Relaxed structures: P63/m LaBr3(10-11) on R-3m Bi4Te3(10-11)

2 cells of LaBr3(10-11) on 2 of Bi4Te3(10-11), with [11-2-3] along [1-210]; the film is strained by −0.5% and −2.8% in the plane and +1.4% along its normal. The learned potential PET-MAD placed the film on the substrate, for up to three pairs of terminations. DFT then relaxed up to 6 Å on each side of the interface, with the rest of the substrate held and the rest of the film rigid, and the same atoms of each slab alone.

The interface (48 Bi, 60 Br, 20 La and 36 Te atoms), relaxed in r2SCAN+rVV10:
164
Lattice="-8.9078 0 0 -2.2269 -14.2819 0 0 0 57.6" pbc="T T F"
Te -6.688 -5.812 7.039
Te -2.234 -5.812 7.039
Bi -8.912 -4.21 8.113
Bi -4.458 -4.21 8.113
Bi -8.912 -10.325 8.969
Bi -4.458 -10.325 8.969
Te -6.685 -1.741 9.29
Te -2.231 -1.741 9.29
Bi -6.681 -8.414 9.796
Bi -2.227 -8.414 9.796
Bi -6.689 -14.108 10.331
Bi -2.236 -14.108 10.331
Te -8.908 -5.352 10.881
Te -4.454 -5.352 10.881
Te -8.913 -12.113 11.428
Te -4.459 -12.113 11.428
Bi -6.68 -3.451 11.886
Bi -2.226 -3.451 11.886
Bi -6.68 -9.479 12.658
Bi -2.226 -9.479 12.658
Te -8.908 -1.389 13.088
Te -4.454 -1.389 13.088
Bi -8.908 -7.654 13.654
Bi -4.454 -7.654 13.654
Bi -8.908 -13.556 14.188
Bi -4.454 -13.556 14.188
Te -6.681 -4.962 14.702
Te -2.227 -4.962 14.702
Te -6.681 -11.75 15.316
Te -2.227 -11.75 15.316
Bi -8.908 -3.157 15.83
Bi -4.454 -3.157 15.83
Bi -8.908 -9.059 16.363
Bi -4.454 -9.059 16.363
Te -6.681 -1.042 16.929
Te -2.227 -1.042 16.929
Bi -6.681 -7.307 17.496
Bi -2.227 -7.307 17.496
Bi -6.681 -13.209 18.029
Bi -2.227 -13.209 18.029
Te -8.908 -4.615 18.543
Te -4.454 -4.615 18.543
Te -8.908 -11.403 19.157
Te -4.454 -11.403 19.157
Bi -6.681 -2.809 19.671
Bi -2.227 -2.809 19.671
Bi -6.681 -8.711 20.205
Bi -2.227 -8.711 20.205
Te -8.908 -0.695 20.771
Te -4.454 -0.695 20.771
Bi -8.908 -6.959 21.337
Bi -4.454 -6.959 21.337
Bi -8.908 -12.862 21.871
Bi -4.454 -12.862 21.871
Te -6.681 -4.268 22.385
Te -2.227 -4.268 22.385
Te -6.681 -11.056 22.998
Te -2.227 -11.056 22.998
Bi -8.908 -2.462 23.513
Bi -4.454 -2.462 23.513
Bi -8.908 -8.364 24.046
Bi -4.454 -8.364 24.046
Te -6.681 -0.347 24.613
Te -2.227 -0.347 24.613
Bi -2.24 -6.484 24.984
Bi -6.688 -6.524 25.073
Bi -6.667 -12.519 25.804
Bi -2.216 -12.508 25.852
Te -8.899 -3.864 26.334
Te -4.445 -3.845 26.314
Te -4.476 -10.663 26.845
Te -8.849 -10.689 26.925
Bi -6.653 -1.89 27.31
Bi -2.179 -1.909 27.307
Bi -2.36 -7.429 27.888
Bi -6.739 -7.466 27.997
Te -6.675 -14.185 28.36
Te -11.097 -14.245 28.473
Bi -9.022 -5.628 28.848
Bi -4.542 -5.546 28.863
Bi -4.392 -12.021 29.54
Bi -8.803 -12.041 29.603
Te -2.195 -10.108 30.168
Te -6.57 -10.474 30.838
Br -7.322 -4.438 31.932
Br -4.46 -0.692 31.858
Br -9.513 -7.458 31.974
Br -3.699 -12.74 32.47
Br -3.516 -5.367 32.625
Br -9.187 -12.691 32.906
La -1.775 -10.129 33.377
La -5.141 -3.014 33.469
La -6.314 -12.391 33.828
La -9.616 -5.189 33.929
Br -2.174 -2.448 34.111
Br -7.815 -9.635 34.188
Br -4.454 -10.021 34.748
Br -7.766 -2.839 34.974
Br -1.84 -7.715 35.352
Br -5.132 -0.597 35.4
Br -7.371 -6.418 35.622
Br -4.062 -13.57 35.769
Br -10.281 -11.344 36.183
Br -4.654 -4.237 36.188
Br -6.9 -11.689 36.896
Br -1.333 -4.572 36.928
La -8.481 -9.005 37.118
La -2.89 -1.849 37.124
La -4.001 -11.234 37.755
La -7.341 -4.093 37.755
Br -5.579 -8.54 37.957
Br -8.919 -1.399 37.957
Br -2.216 -8.943 38.722
Br -5.557 -1.802 38.722
Br -5.129 -13.805 39.158
Br -8.469 -6.664 39.158
Br -10.738 -12.501 39.539
Br -5.17 -5.361 39.539
Br -8.079 -10.225 39.975
Br -2.512 -3.085 39.975
Br -4.719 -10.626 40.743
Br -8.059 -3.485 40.743
La -6.295 -7.934 40.943
La -0.727 -0.793 40.943
La -1.833 -10.165 41.587
La -5.173 -3.024 41.587
Br -3.411 -7.471 41.789
Br -6.751 -0.33 41.789
Br -8.956 -7.873 42.554
Br -3.389 -0.732 42.554
Br -2.961 -12.735 42.99
Br -6.301 -5.594 42.99
Br -8.57 -11.432 43.371
Br -3.002 -4.291 43.371
Br -5.911 -9.156 43.807
Br -0.344 -2.015 43.807
Br -2.551 -9.557 44.575
Br -5.891 -2.416 44.575
La -9.694 -14.005 44.776
La -4.127 -6.864 44.776
La -8.569 -9.099 45.413
La -3.002 -1.958 45.413
Br -6.778 -13.529 45.602
Br -1.21 -6.388 45.602
Br -3.434 -13.888 46.359
Br -6.775 -6.747 46.359
Br -9.622 -11.677 46.902
Br -4.055 -4.536 46.902
Br -6.278 -10.358 47.119
Br -0.711 -3.217 47.119
Br -3.632 -8.078 47.572
Br -6.973 -0.937 47.572
Br -9.223 -8.455 48.403
Br -3.655 -1.315 48.403
La -7.305 -12.832 48.632
La -1.738 -5.691 48.632
La -6.232 -7.953 49.103
La -0.664 -0.812 49.103
Br -4.506 -12.756 49.922
Br -7.847 -5.615 49.922
Br -9.534 -13.518 50.557
Br -7.059 -10.363 50.63
Br -3.966 -6.377 50.557
Br -1.491 -3.222 50.63

The strained slab of P63/m LaBr3(10-11) alone (60 Br and 20 La atoms), relaxed in r2SCAN+rVV10:
80
Lattice="-8.9078 0 0 -2.2269 -14.2819 0 0 0 32" pbc="T T F"
Br -9.941 -7.712 6.668
Br -7.427 -4.595 6.749
Br -4.378 -0.572 6.665
Br -4.084 -11.739 6.753
Br -9.168 -12.477 7.403
Br -3.603 -5.337 7.409
La -1.856 -10.117 8.161
La -5.198 -2.974 8.16
La -6.348 -12.387 8.637
La -9.687 -5.245 8.637
Br -7.773 -9.621 8.859
Br -2.207 -2.481 8.858
Br -4.456 -9.989 9.707
Br -7.797 -2.846 9.709
Br -1.828 -7.72 10.153
Br -5.17 -0.579 10.154
Br -4.043 -13.555 10.364
Br -7.383 -6.414 10.364
Br -10.24 -11.346 10.9
Br -4.673 -4.204 10.9
Br -6.903 -11.704 11.666
Br -1.336 -4.563 11.666
La -8.443 -8.991 11.839
La -2.876 -1.85 11.839
La -3.981 -11.225 12.488
La -7.321 -4.084 12.488
Br -5.559 -8.531 12.691
Br -8.899 -1.39 12.691
Br -2.196 -8.934 13.456
Br -5.537 -1.792 13.456
Br -5.109 -13.796 13.892
Br -8.449 -6.655 13.892
Br -10.718 -12.492 14.273
Br -5.15 -5.351 14.273
Br -8.059 -10.216 14.708
Br -2.492 -3.076 14.708
Br -4.699 -10.617 15.477
Br -8.039 -3.476 15.477
La -6.275 -7.925 15.677
La -0.707 -0.784 15.677
La -1.813 -10.156 16.32
La -5.154 -3.015 16.32
Br -3.391 -7.462 16.523
Br -6.731 -0.321 16.523
Br -8.936 -7.864 17.288
Br -3.369 -0.723 17.288
Br -2.941 -12.726 17.724
Br -6.281 -5.585 17.724
Br -8.55 -11.423 18.105
Br -2.982 -4.282 18.105
Br -5.891 -9.147 18.54
Br -0.324 -2.006 18.54
Br -2.531 -9.548 19.309
Br -5.871 -2.407 19.309
La -9.674 -13.996 19.509
La -4.107 -6.855 19.509
La -8.549 -9.09 20.146
La -2.982 -1.949 20.146
Br -6.758 -13.52 20.336
Br -1.19 -6.379 20.336
Br -3.414 -13.879 21.092
Br -6.755 -6.738 21.092
Br -9.602 -11.668 21.635
Br -4.035 -4.527 21.635
Br -6.258 -10.349 21.853
Br -0.691 -3.208 21.853
Br -3.613 -8.069 22.305
Br -6.953 -0.928 22.305
Br -9.203 -8.446 23.137
Br -3.635 -1.306 23.137
La -7.286 -12.823 23.366
La -1.718 -5.682 23.366
La -6.212 -7.944 23.837
La -0.644 -0.803 23.837
Br -4.486 -12.747 24.656
Br -7.827 -5.606 24.656
Br -9.514 -13.509 25.291
Br -3.946 -6.368 25.291
Br -7.039 -10.354 25.364
Br -1.472 -3.213 25.364
